Relaxed structures from a DFT study of H2O adsorbed on bare monoclinic HfO2(001)

They can include metastable forms and reference structures, such as a clean host or a free molecule. Learned potentials proposed many of the starting structures, and made any amorphous part.

A slab (H2Hf32O65), relaxed in r2SCAN+rVV10 with the first 24 atoms held:
99
Lattice="10.179 0 0 0 10.3684 0 0 0 27" pbc="T T F"
O 4.043 3.686 5
O 9.132 3.686 5
O 4.043 8.87 5
O 9.132 8.87 5
O 1.29 1.035 5.263
O 6.38 1.035 5.263
O 1.29 6.219 5.263
O 6.38 6.219 5.263
Hf 2.806 4.949 5.895
Hf 7.896 4.949 5.895
Hf 2.806 10.133 5.895
Hf 7.896 10.133 5.895
Hf 0.106 2.399 6.099
Hf 5.196 2.399 6.099
Hf 0.106 7.583 6.099
Hf 5.196 7.583 6.099
O 1.55 3.67 6.667
O 6.64 3.67 6.667
O 1.55 8.854 6.667
O 6.64 8.854 6.667
O 3.633 1.3 6.998
O 8.723 1.3 6.998
O 3.633 6.484 6.998
O 8.723 6.484 6.998
O 3.923 3.965 7.597
O 9.015 3.968 7.596
O 3.926 9.152 7.586
O 9.018 9.15 7.589
O 0.874 1.599 7.986
O 5.961 1.605 7.99
O 0.875 6.782 7.985
O 5.963 6.783 7.987
Hf 2.46 2.816 8.477
Hf 7.552 2.816 8.472
Hf 2.465 7.999 8.467
Hf 7.556 7.999 8.467
Hf 4.744 0.236 8.814
Hf 9.833 0.238 8.818
Hf 4.748 5.418 8.819
Hf 9.835 5.424 8.82
O 1.228 4.179 9.295
O 6.319 4.173 9.297
O 1.225 9.356 9.292
O 6.328 9.373 9.276
O 3.188 1.31 9.729
O 8.283 1.322 9.726
O 3.197 6.5 9.727
O 8.289 6.508 9.724
O 3.581 3.848 10.219
O 8.673 3.865 10.213
O 3.592 9.04 10.181
O 8.684 9.049 10.198
O 0.462 1.015 10.648
O 0.473 6.205 10.65
O 5.551 6.181 10.645
O 5.537 0.994 10.663
Hf 2.044 4.949 11.123
Hf 7.13 4.949 11.123
Hf 7.129 10.126 11.11
Hf 2.063 10.152 11.098
Hf 4.315 2.362 11.493
Hf 9.405 2.374 11.468
Hf 4.314 7.554 11.454
Hf 9.426 7.573 11.463
O 0.805 3.601 11.949
O 5.933 8.729 11.905
O 5.899 3.591 11.958
O 0.824 8.81 11.964
O 7.921 1.23 12.343
O 7.966 6.416 12.335
O 2.825 1.235 12.36
O 2.85 6.411 12.356
O 3.147 3.896 12.932
O 8.23 3.898 12.941
O 3.179 9.085 12.856
O 8.25 9.078 12.898
O 0.105 1.543 13.286
O 5.195 1.535 13.319
O 0.163 6.749 13.293
O 5.233 6.692 13.262
Hf 1.591 2.783 13.829
Hf 6.64 2.812 13.845
Hf 6.717 7.941 13.791
Hf 1.577 8.074 13.826
Hf 8.998 0.276 14.029
Hf 3.966 5.432 14.038
Hf 9.1 5.423 14.027
Hf 3.954 0.188 14.089
O 5.583 9.336 14.609
O 0.432 4.173 14.678
O 5.458 4.18 14.688
O 0.313 9.368 14.678
O 2.72 1.528 14.943
O 7.853 6.66 14.932
O 7.792 1.543 14.953
O 2.783 6.743 14.979
O 2.924 9.183 15.618
H 3.094 8.197 15.762
H 2.192 9.521 16.154

A slab (H2Hf32O65), relaxed in r2SCAN+rVV10 with the first 24 atoms held:
99
Lattice="10.179 0 0 0 10.3684 0 0 0 27" pbc="T T F"
O 4.043 3.686 5
O 9.132 3.686 5
O 4.043 8.87 5
O 9.132 8.87 5
O 1.29 1.035 5.263
O 6.38 1.035 5.263
O 1.29 6.219 5.263
O 6.38 6.219 5.263
Hf 2.806 4.949 5.895
Hf 7.896 4.949 5.895
Hf 2.806 10.133 5.895
Hf 7.896 10.133 5.895
Hf 0.106 2.399 6.099
Hf 5.196 2.399 6.099
Hf 0.106 7.583 6.099
Hf 5.196 7.583 6.099
O 1.55 3.67 6.667
O 6.64 3.67 6.667
O 1.55 8.854 6.667
O 6.64 8.854 6.667
O 3.633 1.3 6.998
O 8.723 1.3 6.998
O 3.633 6.484 6.998
O 8.723 6.484 6.998
O 3.926 3.963 7.597
O 9.014 3.966 7.593
O 9.01 9.15 7.596
O 3.926 9.153 7.575
O 0.883 1.579 7.978
O 5.97 1.577 7.99
O 0.885 6.771 7.967
O 5.981 6.761 7.961
Hf 2.464 2.804 8.472
Hf 7.552 2.804 8.469
Hf 2.463 8.002 8.463
Hf 7.566 7.972 8.475
Hf 4.744 0.219 8.828
Hf 9.832 0.234 8.827
Hf 4.768 5.416 8.804
Hf 9.84 5.427 8.809
O 1.212 4.148 9.306
O 6.308 4.146 9.313
O 1.188 9.32 9.339
O 6.279 9.285 9.35
O 3.182 1.292 9.732
O 8.253 1.291 9.729
O 3.238 6.502 9.686
O 8.304 6.474 9.69
O 3.583 9.044 10.13
O 3.566 3.814 10.214
O 8.658 3.837 10.198
O 8.68 9.037 10.198
O 0.46 1.059 10.635
O 5.642 6.236 10.616
O 0.538 6.264 10.618
O 5.515 0.993 10.68
Hf 2.034 4.924 11.107
Hf 7.136 4.922 11.116
Hf 7.129 10.117 11.111
Hf 2.075 10.181 11.108
Hf 4.333 7.565 11.398
Hf 4.261 2.345 11.527
Hf 9.363 2.361 11.484
Hf 9.555 7.646 11.497
O 5.853 3.579 11.97
O 0.652 3.752 12.018
O 0.805 8.982 12.094
O 5.744 9.005 12.146
O 3.022 6.296 12.234
O 7.872 1.205 12.334
O 8.06 6.418 12.284
O 2.694 1.305 12.379
O 3.235 8.932 12.695
O 8.263 9.016 12.844
O 3.116 3.863 12.907
O 8.195 3.874 12.914
O 0.024 1.553 13.299
O 5.321 6.715 13.263
O 0.276 6.845 13.306
O 5.145 1.446 13.401
Hf 1.572 2.755 13.769
Hf 7.024 7.619 13.81
Hf 4.664 9.94 13.825
Hf 6.576 2.841 13.866
Hf 9.347 5.308 13.898
Hf 3.938 5.476 13.976
Hf 1.635 8.305 14.009
Hf 8.91 0.264 14.056
O 0.54 4.157 14.716
O 5.394 4.19 14.686
O 2.746 6.781 14.84
O 6.139 9.107 14.8
O 0.159 9.429 14.796
O 8.058 6.369 14.936
O 7.725 1.58 14.952
O 3.025 9.733 15.051
H 2.658 0.208 15.406
O 2.366 1.94 15.411
H 2.273 2.255 16.312
